Relaxed structures from a DFT study of HCOO adsorbed on Mo(110) precovered with 5.3 Cl per nm²

They can include metastable forms and reference structures, such as a clean host or a free molecule. Learned potentials proposed many of the starting structures, and made any amorphous part.

A slab (CCl6HMo64O2), relaxed in rev-vdW-DF2 with the first 32 atoms held:
74
Lattice="10.9074 0 0 -3.6358 10.2836 0 0 0 22.5" pbc="T T F"
Mo 0 0 6
Mo 2.727 0 6
Mo 5.454 0 6
Mo 8.181 0 6
Mo -0.909 2.571 6
Mo 1.818 2.571 6
Mo 4.545 2.571 6
Mo 7.272 2.571 6
Mo -1.818 5.142 6
Mo 0.909 5.142 6
Mo 3.636 5.142 6
Mo 6.363 5.142 6
Mo -2.727 7.713 6
Mo 0 7.713 6
Mo 2.727 7.713 6
Mo 5.454 7.713 6
Mo 0.909 1.285 8.226
Mo 3.636 1.285 8.226
Mo 6.363 1.285 8.226
Mo 9.089 1.285 8.226
Mo 0 3.856 8.226
Mo 2.727 3.856 8.226
Mo 5.454 3.856 8.226
Mo 8.181 3.856 8.226
Mo -0.909 6.427 8.226
Mo 1.818 6.427 8.226
Mo 4.545 6.427 8.226
Mo 7.272 6.427 8.226
Mo -1.818 8.998 8.226
Mo 0.909 8.998 8.226
Mo 3.636 8.998 8.226
Mo 6.363 8.998 8.226
Mo 4.538 2.564 10.45
Mo 7.249 2.574 10.405
Mo 0.922 5.16 10.444
Mo 2.728 0.017 10.458
Mo 5.449 0.005 10.466
Mo 1.81 2.584 10.47
Mo 9.99 2.578 10.486
Mo 6.377 5.117 10.462
Mo 9.086 5.128 10.461
Mo 3.649 5.152 10.452
Mo -0.009 7.723 10.461
Mo 2.713 7.729 10.489
Mo 5.473 7.684 10.473
Mo 8.175 7.718 10.461
Mo 4.551 10.266 10.478
Mo 7.259 10.272 10.483
Mo 8.988 1.356 12.527
Mo 3.635 1.254 12.609
Mo 6.293 1.304 12.633
Mo 5.542 3.779 12.577
Mo 2.647 3.881 12.609
Mo 1.917 6.349 12.641
Mo 7.362 6.421 12.639
Mo -0.858 6.451 12.573
Mo 4.471 6.473 12.643
Mo 3.75 8.917 12.625
Mo -1.804 9 12.599
Mo 0.915 1.283 12.7
Mo -0.019 3.892 12.666
Mo 8.199 3.852 12.739
Mo 0.834 9.048 12.733
Mo 6.339 9.049 12.753
Cl 5.681 5.411 14.516
Cl 2.545 9.94 14.549
Cl 10.138 0.648 14.568
Cl 2.502 2.233 14.568
Cl 0.576 7.181 14.561
Cl 7.81 8.041 14.574
O 8.468 3.814 14.823
O -0.201 3.942 14.781
C -1.307 3.878 15.395
H -1.289 3.881 16.498

A slab (CCl6HMo64O2), relaxed in rev-vdW-DF2 with the first 32 atoms held:
74
Lattice="10.9074 0 0 -3.6358 10.2836 0 0 0 22.5" pbc="T T F"
Mo 0 0 6
Mo 2.727 0 6
Mo 5.454 0 6
Mo 8.181 0 6
Mo -0.909 2.571 6
Mo 1.818 2.571 6
Mo 4.545 2.571 6
Mo 7.272 2.571 6
Mo -1.818 5.142 6
Mo 0.909 5.142 6
Mo 3.636 5.142 6
Mo 6.363 5.142 6
Mo -2.727 7.713 6
Mo 0 7.713 6
Mo 2.727 7.713 6
Mo 5.454 7.713 6
Mo 0.909 1.285 8.226
Mo 3.636 1.285 8.226
Mo 6.363 1.285 8.226
Mo 9.089 1.285 8.226
Mo 0 3.856 8.226
Mo 2.727 3.856 8.226
Mo 5.454 3.856 8.226
Mo 8.181 3.856 8.226
Mo -0.909 6.427 8.226
Mo 1.818 6.427 8.226
Mo 4.545 6.427 8.226
Mo 7.272 6.427 8.226
Mo -1.818 8.998 8.226
Mo 0.909 8.998 8.226
Mo 3.636 8.998 8.226
Mo 6.363 8.998 8.226
Mo 5.458 0.011 10.446
Mo 1.818 2.593 10.425
Mo 7.287 2.556 10.408
Mo 9.076 5.131 10.44
Mo 5.438 7.716 10.438
Mo 2.737 0.012 10.473
Mo -0.898 2.554 10.479
Mo 4.542 2.579 10.481
Mo 0.907 5.146 10.47
Mo 3.649 5.135 10.451
Mo 6.349 5.142 10.482
Mo -2.722 7.721 10.495
Mo 0.005 7.706 10.456
Mo 2.721 7.709 10.476
Mo -3.619 10.272 10.496
Mo 4.572 10.277 10.495
Mo 5.539 3.783 12.544
Mo 3.613 1.304 12.579
Mo 8.989 1.374 12.624
Mo -0.02 3.904 12.564
Mo 1.837 6.408 12.551
Mo 7.207 6.44 12.551
Mo -1.796 8.959 12.645
Mo 3.599 8.996 12.557
Mo 6.386 1.227 12.663
Mo 0.99 1.315 12.71
Mo 2.714 3.829 12.707
Mo 8.237 3.825 12.659
Mo -0.926 6.378 12.732
Mo 4.539 6.425 12.734
Mo 0.877 9.014 12.724
Mo 6.318 8.865 12.771
O 10.287 0.477 14.064
O -2.981 8.899 14.361
Cl 4.356 4.618 14.544
C -2.987 10.272 14.472
Cl 4.844 0.547 14.606
Cl 1.112 3.172 14.627
Cl 8.337 5.54 14.576
Cl 0.673 7.22 14.585
Cl 4.635 8.183 14.651
H 0.961 0.358 15.459

A slab (CCl6HMo64O2), relaxed in rev-vdW-DF2 with the first 32 atoms held:
74
Lattice="10.9074 0 0 -3.6358 10.2836 0 0 0 22.5" pbc="T T F"
Mo 0 0 6
Mo 2.727 0 6
Mo 5.454 0 6
Mo 8.181 0 6
Mo -0.909 2.571 6
Mo 1.818 2.571 6
Mo 4.545 2.571 6
Mo 7.272 2.571 6
Mo -1.818 5.142 6
Mo 0.909 5.142 6
Mo 3.636 5.142 6
Mo 6.363 5.142 6
Mo -2.727 7.713 6
Mo 0 7.713 6
Mo 2.727 7.713 6
Mo 5.454 7.713 6
Mo 0.909 1.285 8.226
Mo 3.636 1.285 8.226
Mo 6.363 1.285 8.226
Mo 9.089 1.285 8.226
Mo 0 3.856 8.226
Mo 2.727 3.856 8.226
Mo 5.454 3.856 8.226
Mo 8.181 3.856 8.226
Mo -0.909 6.427 8.226
Mo 1.818 6.427 8.226
Mo 4.545 6.427 8.226
Mo 7.272 6.427 8.226
Mo -1.818 8.998 8.226
Mo 0.909 8.998 8.226
Mo 3.636 8.998 8.226
Mo 6.363 8.998 8.226
Mo 7.254 2.574 10.415
Mo 0.93 5.142 10.445
Mo -2.723 7.73 10.438
Mo -0.022 7.722 10.425
Mo 5.471 7.682 10.439
Mo 2.72 0.03 10.45
Mo 5.446 -0.001 10.458
Mo 1.812 2.571 10.469
Mo 4.534 2.574 10.46
Mo 9.995 2.571 10.493
Mo 3.655 5.146 10.499
Mo 6.371 5.141 10.483
Mo 9.089 5.137 10.49
Mo 2.736 7.71 10.473
Mo 4.542 10.275 10.476
Mo 7.265 10.272 10.452
Mo 3.629 1.289 12.591
Mo 6.31 1.297 12.642
Mo 8.998 1.328 12.573
Mo 5.582 3.768 12.61
Mo -0.84 6.412 12.603
Mo 1.698 6.485 12.564
Mo 3.716 8.916 12.595
Mo -1.776 8.976 12.587
Mo 6.356 9.03 12.631
Mo 0.916 9.055 12.625
Mo 0.904 1.222 12.703
Mo 8.229 3.814 12.73
Mo -0.006 3.879 12.678
Mo 2.696 3.869 12.675
Mo 4.518 6.445 12.731
Mo 7.245 6.524 12.659
Cl 5.932 5.416 14.537
Cl 2.451 9.846 14.544
Cl 10.17 0.409 14.572
Cl 2.459 2.089 14.587
Cl 2.79 5.656 14.565
Cl -2.019 7.36 14.566
O 8.514 3.782 14.822
O -0.159 3.932 14.794
C -1.269 3.864 15.402
H -1.257 3.875 16.505

A slab (CCl6HMo64O2), relaxed in rev-vdW-DF2 with the first 32 atoms held:
74
Lattice="10.9074 0 0 -3.6358 10.2836 0 0 0 22.5" pbc="T T F"
Mo 0 0 6
Mo 2.727 0 6
Mo 5.454 0 6
Mo 8.181 0 6
Mo -0.909 2.571 6
Mo 1.818 2.571 6
Mo 4.545 2.571 6
Mo 7.272 2.571 6
Mo -1.818 5.142 6
Mo 0.909 5.142 6
Mo 3.636 5.142 6
Mo 6.363 5.142 6
Mo -2.727 7.713 6
Mo 0 7.713 6
Mo 2.727 7.713 6
Mo 5.454 7.713 6
Mo 0.909 1.285 8.226
Mo 3.636 1.285 8.226
Mo 6.363 1.285 8.226
Mo 9.089 1.285 8.226
Mo 0 3.856 8.226
Mo 2.727 3.856 8.226
Mo 5.454 3.856 8.226
Mo 8.181 3.856 8.226
Mo -0.909 6.427 8.226
Mo 1.818 6.427 8.226
Mo 4.545 6.427 8.226
Mo 7.272 6.427 8.226
Mo -1.818 8.998 8.226
Mo 0.909 8.998 8.226
Mo 3.636 8.998 8.226
Mo 6.363 8.998 8.226
Mo 4.544 2.579 10.436
Mo 0.93 5.147 10.445
Mo 2.75 7.704 10.405
Mo 2.731 0.011 10.48
Mo 5.439 0.01 10.482
Mo -0.892 2.558 10.479
Mo 1.831 2.566 10.484
Mo 7.285 2.555 10.475
Mo -1.816 5.138 10.474
Mo 6.365 5.137 10.46
Mo 3.643 5.152 10.463
Mo -0.004 7.722 10.475
Mo 5.465 7.691 10.487
Mo 8.177 7.705 10.467
Mo 4.55 10.269 10.453
Mo 7.274 10.268 10.461
Mo 0.993 8.925 12.533
Mo 0.88 1.287 12.637
Mo 6.253 1.379 12.616
Mo 2.716 3.808 12.586
Mo 5.546 3.847 12.615
Mo 8.157 3.891 12.6
Mo -0.94 6.442 12.594
Mo 1.854 6.364 12.639
Mo 4.411 6.504 12.637
Mo 3.695 8.977 12.638
Mo 6.351 9.033 12.601
Mo 9.133 1.183 12.701
Mo 0.043 3.882 12.658
Mo 7.364 6.372 12.724
Mo -1.81 8.995 12.694
Mo 3.698 1.313 12.767
O 3.105 2.593 14.524
Cl 9.375 3.016 14.537
Cl 7.378 0.336 14.571
Cl 5.577 5.47 14.562
Cl 0.385 5.818 14.623
Cl 7.536 8.22 14.599
Cl -0.139 9.725 14.56
O 1.14 1.518 14.803
C 2.079 2.228 15.229
H 2.06 2.572 16.277

A slab (Cl6Mo64), relaxed in rev-vdW-DF2 with the first 32 atoms held:
70
Lattice="10.9074 0 0 -3.6358 10.2836 0 0 0 22.5" pbc="T T F"
Mo 0 0 6
Mo 2.727 0 6
Mo 5.454 0 6
Mo 8.181 0 6
Mo -0.909 2.571 6
Mo 1.818 2.571 6
Mo 4.545 2.571 6
Mo 7.272 2.571 6
Mo -1.818 5.142 6
Mo 0.909 5.142 6
Mo 3.636 5.142 6
Mo 6.363 5.142 6
Mo -2.727 7.713 6
Mo 0 7.713 6
Mo 2.727 7.713 6
Mo 5.454 7.713 6
Mo 0.909 1.285 8.226
Mo 3.636 1.285 8.226
Mo 6.363 1.285 8.226
Mo 9.089 1.285 8.226
Mo 0 3.856 8.226
Mo 2.727 3.856 8.226
Mo 5.454 3.856 8.226
Mo 8.181 3.856 8.226
Mo -0.909 6.427 8.226
Mo 1.818 6.427 8.226
Mo 4.545 6.427 8.226
Mo 7.272 6.427 8.226
Mo -1.818 8.998 8.226
Mo 0.909 8.998 8.226
Mo 3.636 8.998 8.226
Mo 6.363 8.998 8.226
Mo 7.256 2.583 10.418
Mo 9.067 5.14 10.431
Mo 2.728 0.015 10.459
Mo 5.453 0.008 10.47
Mo -0.896 2.56 10.469
Mo 1.834 2.573 10.456
Mo 4.543 2.564 10.455
Mo 6.354 5.131 10.454
Mo 0.908 5.15 10.465
Mo 3.647 5.152 10.455
Mo -0.011 7.72 10.469
Mo 2.711 7.723 10.49
Mo 5.472 7.689 10.474
Mo 8.177 7.714 10.47
Mo 4.551 10.272 10.485
Mo 7.266 10.269 10.492
Mo 3.641 1.255 12.612
Mo 6.314 1.326 12.647
Mo 9.011 1.394 12.561
Mo 5.531 3.801 12.59
Mo -0.048 3.89 12.563
Mo 2.648 3.868 12.62
Mo 8.23 3.851 12.602
Mo 1.909 6.336 12.646
Mo -0.884 6.392 12.634
Mo 3.754 8.926 12.628
Mo -1.786 8.986 12.599
Mo 0.924 1.307 12.711
Mo 7.349 6.398 12.651
Mo 4.465 6.471 12.651
Mo 0.821 9.046 12.717
Mo 6.334 9.052 12.747
Cl 5.678 5.42 14.537
Cl 2.54 9.943 14.544
Cl 10.175 0.652 14.566
Cl 2.521 2.225 14.588
Cl 0.573 7.174 14.563
Cl 7.817 8.037 14.56
